Relaxed surfaces of YNaCs2Br6 (I4/m)

Miller indices refer to the conventional cell with roughly a = 7.9 Å, c = 11.4 Å. A slab's termination, or an adsorbate's site, needn't be the most stable one. Unless it was free, the lattice is the bulk crystal's, which may come from another functional.

A (101) slab (24 Br, 8 Cs, 4 Na and 4 Y atoms), relaxed in r2SCAN with the first 18 atoms held:
40
Lattice="8.0288 0 0 -0.0713 13.8649 0 0 0 29.4711" pbc="T T F"
Br 4.247 4.656 12.904
Br 0.197 11.589 12.904
Br 6.03 1.147 13.063
Cs 0.036 4.588 13.099
Br 1.98 8.08 13.063
Cs 4.014 11.52 13.099
Br 2.101 1.373 13.228
Br 6.079 8.305 13.228
Na 4.05 6.892 14.736
Na 0 13.824 14.736
Br 2.021 5.478 16.243
Br 5.999 12.41 16.243
Cs 4.086 2.263 16.372
Br 6.121 5.703 16.409
Cs 0.036 9.196 16.372
Br 2.07 12.636 16.409
Br 7.903 2.194 16.567
Br 3.853 9.127 16.567
Na 4.006 11.475 8.589
Br 2.077 9.905 9.64
Br 5.986 3.242 9.707
Br 6.29 10.564 9.725
Br 2.006 3.473 9.945
Cs 3.992 6.682 10.027
Br 7.74 6.843 10.039
Br 3.7 13.788 9.962
Cs 0.052 0.288 10.236
Y 4.042 2.345 11.391
Y 0.01 9.161 11.424
Y 4.04 11.554 18.047
Y 0.079 4.506 18.08
Cs 4.069 6.563 19.236
Br 4.41 0.008 19.432
Cs 0.13 0.168 19.444
Br 2.115 3.378 19.526
Br 0.35 6.927 19.51
Br 5.789 10.152 19.746
Br 6.164 3.609 19.764
Br 1.973 10.811 19.831
Na 0.044 9.24 20.882

A (101) slab (12 Br, 4 Cs, 2 Na and 2 Y atoms), relaxed in r2SCAN with the first 10 atoms held:
20
Lattice="7.9931 0 0 -3.9965 6.9635 0 0 0 27.9637" pbc="T T F"
Y 3.997 2.376 11.463
Br 1.841 1.366 12.904
Cs 0 4.711 13.099
Br 3.997 4.659 13.063
Br 5.757 1.139 13.228
Na 0 0.082 14.736
Br -1.76 5.989 16.243
Cs 3.997 2.417 16.372
Br 0 2.469 16.409
Br 2.156 5.762 16.567
Na 0.101 4.655 8.672
Br 2.491 3.683 9.416
Br 3.82 0.15 9.707
Br -1.795 3.192 9.875
Cs 3.903 6.958 10.349
Y 0.003 4.756 18.222
Br 5.784 3.717 19.386
Cs 0.012 0.144 19.544
Br 4.02 0.174 19.502
Br 1.857 3.469 19.691

A (110) slab (18 Br, 6 Cs, 3 Na and 3 Y atoms), relaxed in r2SCAN:
30
Lattice="8.0288 0 0 -0.0713 8.0285 0 0 0 33.3359" pbc="T T F"
Br 7.77 7.825 8.166
Cs 7.886 4.111 8.662
Br 1.966 1.993 10.689
Y 0.006 0.012 10.89
Br 6.068 2.015 11.01
Br 1.89 6.021 11.018
Na 3.959 4.009 11.142
Br 6.025 6.017 11.234
Br 0.178 0.183 13.706
Cs 3.936 8.008 13.775
Br 3.756 3.771 13.917
Cs 7.986 4.005 13.868
Br 5.911 5.994 16.354
Na 0 0 16.668
Br 5.971 2.066 16.68
Y 3.979 4.014 16.668
Br 1.986 5.963 16.656
Br 2.047 2.034 16.982
Br 4.201 4.257 19.419
Cs -0.029 4.024 19.468
Cs 4.021 0.02 19.561
Br 7.78 7.845 19.63
Br 1.932 2.011 22.102
Na 3.998 4.02 22.193
Br 6.068 2.008 22.318
Br 1.89 6.013 22.326
Y 7.952 8.017 22.446
Br 5.991 6.036 22.647
Cs 0.072 3.918 24.673
Br 0.188 0.204 25.17

A (001) slab (18 Br, 6 Cs, 3 Na and 3 Y atoms), relaxed in r2SCAN:
30
Lattice="7.9931 0 0 0 7.9931 0 0 0 33.4872" pbc="T T F"
Br 0 0 8.165
Cs 0 3.997 8.659
Y 0 0 10.907
Br 1.963 1.997 10.996
Br 6.047 2.013 11.005
Br 1.946 5.98 11.005
Br 6.03 5.997 10.996
Na 3.997 3.997 11.183
Br 0 0 13.738
Cs 3.997 0 13.775
Cs 0 3.997 13.839
Br 3.997 3.997 13.97
Na 0 0 16.744
Br 5.647 1.746 16.744
Br 1.751 2.34 16.744
Y 3.997 3.997 16.744
Br 6.242 5.653 16.744
Br 2.346 6.247 16.744
Br 3.997 3.997 19.517
Cs 0 3.997 19.648
Br 0 0 19.749
Cs 3.997 0 19.713
Na 3.997 3.997 22.304
Br 1.963 1.997 22.491
Br 6.047 2.013 22.483
Br 1.946 5.98 22.483
Br 6.03 5.997 22.491
Y 0 0 22.58
Cs 0 3.997 24.828
Br 0 0 25.322

A (100) slab (18 Br, 6 Cs, 3 Na and 3 Y atoms), relaxed in r2SCAN with the first 12 atoms held:
30
Lattice="7.9931 0 0 0 11.4048 0 0 0 28.6846" pbc="T T F"
Br 2.236 5.702 12.187
Br 1.76 0 12.502
Br 6.152 5.702 12.582
Na 3.997 0 14.342
Cs 0 2.851 14.342
Br 3.997 2.915 14.342
Y 3.997 5.702 14.342
Br 3.997 8.49 14.342
Cs 0 8.554 14.342
Br 1.841 5.702 16.103
Br 6.233 0 16.183
Br 5.757 5.702 16.498
Br 5.907 0 8.475
Br 2.072 0 8.553
Y 7.951 0 10.236
Br 7.96 2.849 10.386
Br 7.96 8.556 10.386
Cs 3.939 2.427 10.539
Na 0.009 5.702 10.488
Cs 3.939 8.978 10.539
Br 6.006 0 12.323
Br 1.987 0 16.361
Cs 4.054 2.427 18.145
Cs 4.054 8.978 18.145
Na 7.985 5.702 18.197
Br 0.033 2.849 18.298
Br 0.033 8.556 18.298
Y 0.042 0 18.448
Br 5.921 0 20.132
Br 2.086 0 20.21

A (114) slab (30 Br, 10 Cs, 5 Na and 5 Y atoms), relaxed in r2SCAN with the first 20 atoms held:
50
Lattice="11.3039 0 0 5.652 12.6608 0 0 0 30.2984" pbc="T T F"
Br 11.024 5.142 13.23
Br 5.931 5.041 13.281
Cs 8.478 11.422 13.256
Cs 14.13 11.422 13.256
Br 2.883 2.818 14.403
Y 5.652 2.568 14.529
Na 11.304 2.568 14.529
Br 11.304 8.87 14.471
Br 5.652 8.928 14.586
Br 8.421 2.319 14.654
Br 5.372 0.096 15.776
Cs 8.478 6.376 15.801
Cs 14.13 6.376 15.801
Br 5.931 12.655 15.827
Br 14.187 10.433 16.948
Br 5.652 3.824 17.017
Br 11.304 3.881 17.131
Y 5.652 10.183 17.074
Na 11.304 10.183 17.074
Br 8.421 9.933 17.2
Br 11.4 2.489 8.217
Br 8.467 0.323 9.278
Br 8.353 12.643 9.49
Y 11.229 0.165 9.56
Br 11.276 6.248 9.557
Na 11.256 12.527 9.551
Br 5.362 10.222 10.411
Cs 2.439 3.83 10.846
Cs 8.701 3.862 10.804
Br 11.55 10.161 10.888
Br 5.631 1.459 11.949
Y 11.281 7.623 11.906
Br 8.485 7.769 11.941
Br 11.228 1.208 12.046
Na 5.618 7.775 11.987
Br 14.083 7.315 12.153
Br 11.417 7.472 18.196
Cs 8.632 1.288 18.32
Cs 2.72 1.244 18.382
Br 5.41 7.705 18.353
Na 5.661 5.154 19.468
Br 8.484 5.24 19.628
Br 5.645 11.336 19.6
Br 2.85 4.974 19.709
Y 11.329 5.049 19.734
Br 11.3 11.527 19.679
Cs 13.829 9.031 20.392
Cs 8.869 8.948 20.542
Br 11.205 2.545 20.769
Br 11.378 6.695 21.95
